Relaxed surfaces of UNiGa5 (P4/mmm)

Miller indices refer to the conventional cell with roughly a = 4.2 Å, c = 6.8 Å. A slab's termination, or an adsorbate's site, needn't be the most stable one. Unless it was free, the lattice is the bulk crystal's, which may come from another functional.

A (112) slab (40 Ga, 8 Ni and 8 U atoms), relaxed in r2SCAN:
56
Lattice="5.9656 0 0 0 18.0852 0 0 0 22.6694" pbc="T T F"
Ga 1.64 4.173 7.699
Ga 4.326 4.173 7.699
Ga 1.64 13.215 7.699
Ga 4.326 13.215 7.699
U 2.983 7.012 7.933
U 2.983 16.055 7.933
Ga 0 7.437 7.972
Ga 0 16.479 7.972
Ga 1.551 0.677 8.082
Ga 4.414 0.677 8.082
Ga 1.551 9.72 8.082
Ga 4.414 9.72 8.082
Ni 0 2.547 8.285
Ni 0 11.59 8.285
U 0 5.127 10.05
U 0 14.17 10.05
Ga 1.535 2.479 10.087
Ga 4.43 2.479 10.087
Ga 1.535 11.522 10.087
Ga 4.43 11.522 10.087
Ga 2.983 5.075 10.245
Ga 2.983 14.118 10.245
Ni 2.983 0.569 10.333
Ni 2.983 9.611 10.333
Ga 1.472 7.739 10.389
Ga 4.493 7.739 10.389
Ga 1.472 16.782 10.389
Ga 4.493 16.782 10.389
Ga 1.511 0.507 12.28
Ga 4.455 0.507 12.28
Ni 0 7.677 12.336
Ga 1.511 9.549 12.28
Ga 4.455 9.549 12.28
Ni 0 16.72 12.336
Ga 0 3.171 12.425
Ga 0 12.214 12.425
U 2.983 3.119 12.62
Ga 1.448 5.767 12.582
Ga 4.518 5.767 12.582
U 2.983 12.162 12.62
Ga 1.448 14.81 12.582
Ga 4.518 14.81 12.582
Ni 2.983 5.699 14.385
Ni 2.983 14.742 14.385
Ga 1.432 7.569 14.588
Ga 4.534 7.569 14.588
Ga 1.432 16.611 14.588
Ga 4.534 16.611 14.588
Ga 2.983 0.809 14.697
U 0 1.234 14.737
Ga 2.983 9.852 14.697
U 0 10.276 14.737
Ga 1.343 4.073 14.971
Ga 4.623 4.073 14.971
Ga 1.343 13.116 14.971
Ga 4.623 13.116 14.971

A (112) slab with H added as an adsorbate (80 Ga, 1 H, 16 Ni and 16 U atoms, net moment 0.1 μB), relaxed in r2SCAN with the first 56 atoms held:
113
Lattice="11.9313 0 0 0 18.0852 0 0 0 22.6694" pbc="T T F"
Ga 1.64 4.173 6.449
Ga 4.326 4.173 6.449
Ga 7.605 4.173 6.449
Ga 10.291 4.173 6.449
Ga 1.64 13.215 6.449
Ga 4.326 13.215 6.449
Ga 7.605 13.215 6.449
Ga 10.291 13.215 6.449
U 2.983 7.012 6.683
U 8.948 7.012 6.683
Ga 0 7.437 6.722
Ga 5.966 7.437 6.722
U 2.983 16.055 6.683
U 8.948 16.055 6.683
Ga 0 16.479 6.722
Ga 5.966 16.479 6.722
Ga 1.551 0.677 6.832
Ga 4.414 0.677 6.832
Ga 7.517 0.677 6.832
Ga 10.38 0.677 6.832
Ga 1.551 9.72 6.832
Ga 4.414 9.72 6.832
Ga 7.517 9.72 6.832
Ga 10.38 9.72 6.832
Ni 0 2.547 7.035
Ni 5.966 2.547 7.035
Ni 0 11.59 7.035
Ni 5.966 11.59 7.035
Ga 1.535 2.479 8.837
Ga 4.43 2.479 8.837
Ga 7.501 2.479 8.837
Ga 10.396 2.479 8.837
U 0 5.127 8.8
U 5.966 5.127 8.8
Ga 1.535 11.522 8.837
Ga 4.43 11.522 8.837
Ga 7.501 11.522 8.837
Ga 10.396 11.522 8.837
U 0 14.17 8.8
U 5.966 14.17 8.8
Ga 2.983 5.075 8.995
Ga 8.948 5.075 8.995
Ga 2.983 14.118 8.995
Ga 8.948 14.118 8.995
Ni 2.983 0.569 9.083
Ni 8.948 0.569 9.083
Ga 1.472 7.739 9.139
Ga 4.493 7.739 9.139
Ga 7.438 7.739 9.139
Ga 10.459 7.739 9.139
Ni 2.983 9.611 9.083
Ni 8.948 9.611 9.083
Ga 1.472 16.782 9.139
Ga 4.493 16.782 9.139
Ga 7.438 16.782 9.139
Ga 10.459 16.782 9.139
Ga 1.5 0.51 11.021
Ga 4.47 0.529 11.004
Ga 7.476 0.5 11.034
Ga 10.419 0.503 11.031
Ga 7.48 9.545 11.03
Ga 1.512 9.55 11.031
Ga 4.454 9.551 11.031
Ga 10.422 9.551 11.03
Ni 0.002 7.679 11.086
Ni 5.963 7.678 11.086
Ni 5.954 16.712 11.101
Ni 11.929 16.714 11.079
Ga 5.967 3.18 11.171
Ga 11.93 3.171 11.173
Ga 5.966 12.206 11.166
Ga 11.927 12.218 11.177
Ga 1.447 5.768 11.336
Ga 4.516 5.769 11.335
Ga 7.416 5.77 11.33
Ga 10.484 5.769 11.332
Ga 4.513 14.79 11.332
Ga 7.412 14.81 11.333
Ga 10.482 14.81 11.34
U 2.981 3.111 11.38
U 8.948 3.116 11.372
U 2.975 12.163 11.353
U 8.946 12.161 11.376
Ga 1.478 14.821 11.35
Ni 2.981 5.705 13.138
Ni 8.952 5.707 13.138
Ni 8.942 14.741 13.141
Ni 3.019 14.768 13.2
Ga 7.397 7.564 13.334
Ga 10.507 7.57 13.336
Ga 1.373 16.618 13.317
Ga 10.48 16.615 13.349
Ga 4.563 16.678 13.313
Ga 2.979 0.78 13.435
Ga 1.435 7.574 13.35
Ga 4.531 7.571 13.353
Ga 8.954 9.844 13.445
Ga 7.409 16.614 13.351
Ga 8.948 0.816 13.452
U 5.961 1.246 13.48
U 11.928 1.238 13.484
Ga 2.988 9.869 13.456
U 0.001 10.282 13.484
U 5.973 10.271 13.483
Ga 1.341 4.082 13.725
Ga 4.622 4.086 13.724
Ga 7.311 4.091 13.713
Ga 10.587 4.083 13.714
Ga 4.578 13.014 13.719
Ga 1.358 13.114 13.726
Ga 7.286 13.122 13.705
Ga 10.595 13.123 13.716
H 3.748 15.367 14.418

A (112) slab (80 Ga, 16 Ni and 16 U atoms), relaxed in r2SCAN with the first 56 atoms held:
112
Lattice="11.9313 0 0 0 18.0852 0 0 0 22.6694" pbc="T T F"
Ga 1.64 4.173 6.449
Ga 4.326 4.173 6.449
Ga 7.605 4.173 6.449
Ga 10.291 4.173 6.449
Ga 1.64 13.215 6.449
Ga 4.326 13.215 6.449
Ga 7.605 13.215 6.449
Ga 10.291 13.215 6.449
U 2.983 7.012 6.683
U 8.948 7.012 6.683
Ga 0 7.437 6.722
Ga 5.966 7.437 6.722
U 2.983 16.055 6.683
U 8.948 16.055 6.683
Ga 0 16.479 6.722
Ga 5.966 16.479 6.722
Ga 1.551 0.677 6.832
Ga 4.414 0.677 6.832
Ga 7.517 0.677 6.832
Ga 10.38 0.677 6.832
Ga 1.551 9.72 6.832
Ga 4.414 9.72 6.832
Ga 7.517 9.72 6.832
Ga 10.38 9.72 6.832
Ni 0 2.547 7.035
Ni 5.966 2.547 7.035
Ni 0 11.59 7.035
Ni 5.966 11.59 7.035
Ga 1.535 2.479 8.837
Ga 4.43 2.479 8.837
Ga 7.501 2.479 8.837
Ga 10.396 2.479 8.837
U 0 5.127 8.8
U 5.966 5.127 8.8
Ga 1.535 11.522 8.837
Ga 4.43 11.522 8.837
Ga 7.501 11.522 8.837
Ga 10.396 11.522 8.837
U 0 14.17 8.8
U 5.966 14.17 8.8
Ga 2.983 5.075 8.995
Ga 8.948 5.075 8.995
Ga 2.983 14.118 8.995
Ga 8.948 14.118 8.995
Ni 2.983 0.569 9.083
Ni 8.948 0.569 9.083
Ga 1.472 7.739 9.139
Ga 4.493 7.739 9.139
Ga 7.438 7.739 9.139
Ga 10.459 7.739 9.139
Ni 2.983 9.611 9.083
Ni 8.948 9.611 9.083
Ga 1.472 16.782 9.139
Ga 4.493 16.782 9.139
Ga 7.438 16.782 9.139
Ga 10.459 16.782 9.139
Ga 1.511 0.506 11.033
Ga 4.454 0.507 11.033
Ga 7.476 0.507 11.032
Ga 10.42 0.508 11.031
Ga 7.477 9.55 11.032
Ga 1.511 9.551 11.031
Ga 4.455 9.551 11.031
Ga 10.42 9.55 11.032
Ni 0 7.679 11.086
Ni 5.965 7.678 11.086
Ni -0.001 16.721 11.085
Ni 5.965 16.721 11.086
Ga -0.001 3.171 11.176
Ga 5.965 3.171 11.176
Ga 0 12.214 11.175
Ga 5.965 12.213 11.175
Ga 1.447 5.768 11.334
Ga 4.518 5.768 11.334
Ga 7.412 5.768 11.335
Ga 10.485 5.768 11.335
Ga 1.444 14.811 11.338
Ga 4.521 14.81 11.338
Ga 7.415 14.813 11.334
Ga 10.482 14.811 11.334
U 2.982 3.119 11.368
U 8.948 3.12 11.369
U 2.983 12.164 11.371
U 8.948 12.162 11.369
Ni 2.982 5.703 13.139
Ni 8.949 5.703 13.138
Ni 2.983 14.745 13.138
Ni 8.948 14.747 13.14
Ga 1.43 7.57 13.34
Ga 4.536 7.57 13.339
Ga 7.397 7.571 13.342
Ga 10.5 7.571 13.341
Ga 1.432 16.615 13.345
Ga 4.534 16.615 13.343
Ga 7.397 16.613 13.348
Ga 10.501 16.613 13.338
Ga 8.948 0.813 13.448
Ga 2.984 9.852 13.45
Ga 8.949 9.854 13.448
Ga 2.983 0.813 13.45
U 0 1.233 13.488
U 5.966 1.235 13.489
U -0.001 10.279 13.488
U 5.966 10.278 13.487
Ga 1.343 4.076 13.717
Ga 4.622 4.076 13.717
Ga 7.31 4.076 13.719
Ga 10.587 4.075 13.719
Ga 1.342 13.117 13.719
Ga 4.623 13.113 13.719
Ga 7.309 13.122 13.717
Ga 10.589 13.122 13.716
